Relaxed crystal structures

Tb4CoCd (F-43m), relaxed in r2SCAN:
{"group": "F-43m", "cell": {"a": 13.395}, "sites": [["Tb", "16e", 0.0965, 0.0965, 0.0965], ["Tb", "24f", 0.3109, 0, 0], ["Tb", "24g", 0.5613, 0.25, 0.25], ["Co", "16e", 0.8905, 0.8905, 0.8905], ["Cd", "16e", 0.3297, 0.3297, 0.3297]]}

Ti4FeCo (F-43m), relaxed in r2SCAN:
{"group": "F-43m", "cell": {"a": 11.276}, "sites": [["Ti", "16e", 0.1114, 0.1114, 0.1114], ["Ti", "24f", 0.3141, 0, 0], ["Ti", "24g", 0.5554, 0.25, 0.25], ["Co", "16e", 0.8968, 0.8968, 0.8968], ["Fe", "16e", 0.3309, 0.3309, 0.3309]]}

Y2Fe3CoGe4 (P-4m2), relaxed in r2SCAN:
{"group": "P-4m2", "cell": {"a": 3.928, "c": 10.735}, "sites": [["Co", "1a", 0, 0, 0], ["Fe", "1b", 0.5, 0.5, 0], ["Fe", "1c", 0.5, 0.5, 0.5], ["Fe", "1d", 0, 0, 0.5], ["Y", "2g", 0, 0.5, 0.2476], ["Ge", "2g", 0, 0.5, 0.6371], ["Ge", "2g", 0, 0.5, 0.8695]]}

Ti2Mn3CoGa2 (Pn-3m), relaxed in r2SCAN:
{"group": "Pn-3m", "origin": 1, "cell": {"a": 6.011}, "sites": [["Co", "2a", 0, 0, 0], ["Mn", "6d", 0, 0.5, 0.5], ["Ti", "4b", 0.25, 0.25, 0.25], ["Ga", "4c", 0.75, 0.75, 0.75]]}

Y2Fe3CoSi4 (P-4m2), relaxed in r2SCAN:
{"group": "P-4m2", "cell": {"a": 3.9, "c": 9.945}, "sites": [["Co", "1a", 0, 0, 0], ["Fe", "1b", 0.5, 0.5, 0], ["Fe", "1c", 0.5, 0.5, 0.5], ["Fe", "1d", 0, 0, 0.5], ["Y", "2g", 0, 0.5, 0.238], ["Si", "2g", 0, 0.5, 0.6379], ["Si", "2g", 0, 0.5, 0.8867]]}

Lu2Fe3CoSi4 (P4/nmm), relaxed in r2SCAN:
{"group": "P4/nmm", "origin": 1, "cell": {"a": 3.793, "c": 20.413}, "sites": [["Co", "2a", 0, 0, 0], ["Fe", "2b", 0, 0, 0.5], ["Fe", "4f", 0, 0, 0.2454], ["Lu", "2c", 0, 0.5, 0.1167], ["Lu", "2c", 0, 0.5, 0.6276], ["Si", "2c", 0, 0.5, 0.3151], ["Si", "2c", 0, 0.5, 0.4297], ["Si", "2c", 0, 0.5, 0.8248], ["Si", "2c", 0, 0.5, 0.9415]]}

Nd2Fe3CoSi4 (P4/nmm), relaxed in r2SCAN:
{"group": "P4/nmm", "origin": 1, "cell": {"a": 3.953, "c": 20.713}, "sites": [["Co", "2a", 0, 0, 0], ["Fe", "2b", 0, 0, 0.5], ["Fe", "4f", 0, 0, 0.2457], ["Nd", "2c", 0, 0.5, 0.1185], ["Nd", "2c", 0, 0.5, 0.627], ["Si", "2c", 0, 0.5, 0.3127], ["Si", "2c", 0, 0.5, 0.4326], ["Si", "2c", 0, 0.5, 0.8212], ["Si", "2c", 0, 0.5, 0.9444]]}

Nd2Fe3CoSi4 (C222), relaxed in r2SCAN:
{"group": "C222", "cell": {"a": 5.749, "b": 10.001, "c": 5.621}, "sites": [["Co", "2a", 0, 0, 0], ["Fe", "2b", 0, 0.5, 0], ["Fe", "2c", 0.5, 0, 0.5], ["Fe", "2d", 0, 0, 0.5], ["Nd", "4k", 0.25, 0.25, 0.251], ["Si", "8l", 0.7508, 0.1212, 0.2467]]}

Lu2Fe3CoSi4 (C222), relaxed in r2SCAN:
{"group": "C222", "cell": {"a": 5.402, "b": 10.034, "c": 5.399}, "sites": [["Co", "2a", 0, 0, 0], ["Fe", "2b", 0, 0.5, 0], ["Fe", "2c", 0.5, 0, 0.5], ["Fe", "2d", 0, 0, 0.5], ["Lu", "4k", 0.25, 0.25, 0.2512], ["Si", "8l", 0.7543, 0.1311, 0.2439]]}

La2Fe3CoGe4 (C222), relaxed in r2SCAN:
{"group": "C222", "cell": {"a": 5.797, "b": 10.486, "c": 5.968}, "sites": [["Co", "2a", 0, 0, 0], ["Fe", "2b", 0, 0.5, 0], ["Fe", "2c", 0.5, 0, 0.5], ["Fe", "2d", 0, 0, 0.5], ["La", "4k", 0.25, 0.25, 0.248], ["Ge", "8l", 0.7517, 0.1205, 0.2487]]}

La2Fe3CoGe4 (C222), relaxed in PBEsol:
{"group": "C222", "cell": {"a": 5.741, "b": 10.085, "c": 5.741}, "sites": [["Co", "2a", 0, 0, 0], ["Fe", "2b", 0, 0.5, 0], ["Fe", "2c", 0.5, 0, 0.5], ["Fe", "2d", 0, 0, 0.5], ["La", "4k", 0.25, 0.25, 0.2493], ["Ge", "8l", 0.749, 0.1114, 0.2511]]}

Y2Fe3CoGe4 (C222), relaxed in r2SCAN:
{"group": "C222", "cell": {"a": 5.602, "b": 10.536, "c": 5.599}, "sites": [["Co", "2a", 0, 0, 0], ["Fe", "2b", 0, 0.5, 0], ["Fe", "2c", 0.5, 0, 0.5], ["Fe", "2d", 0, 0, 0.5], ["Y", "4k", 0.25, 0.25, 0.2498], ["Ge", "8l", 0.7539, 0.13, 0.2449]]}

Y2Fe3CoSi4 (P4/nmm), relaxed in r2SCAN:
{"group": "P4/nmm", "origin": 1, "cell": {"a": 3.858, "c": 20.524}, "sites": [["Co", "2a", 0, 0, 0], ["Fe", "2b", 0, 0, 0.5], ["Fe", "4f", 0, 0, 0.2456], ["Y", "2c", 0, 0.5, 0.1175], ["Y", "2c", 0, 0.5, 0.6274], ["Si", "2c", 0, 0.5, 0.3142], ["Si", "2c", 0, 0.5, 0.4308], ["Si", "2c", 0, 0.5, 0.8235], ["Si", "2c", 0, 0.5, 0.9426]]}
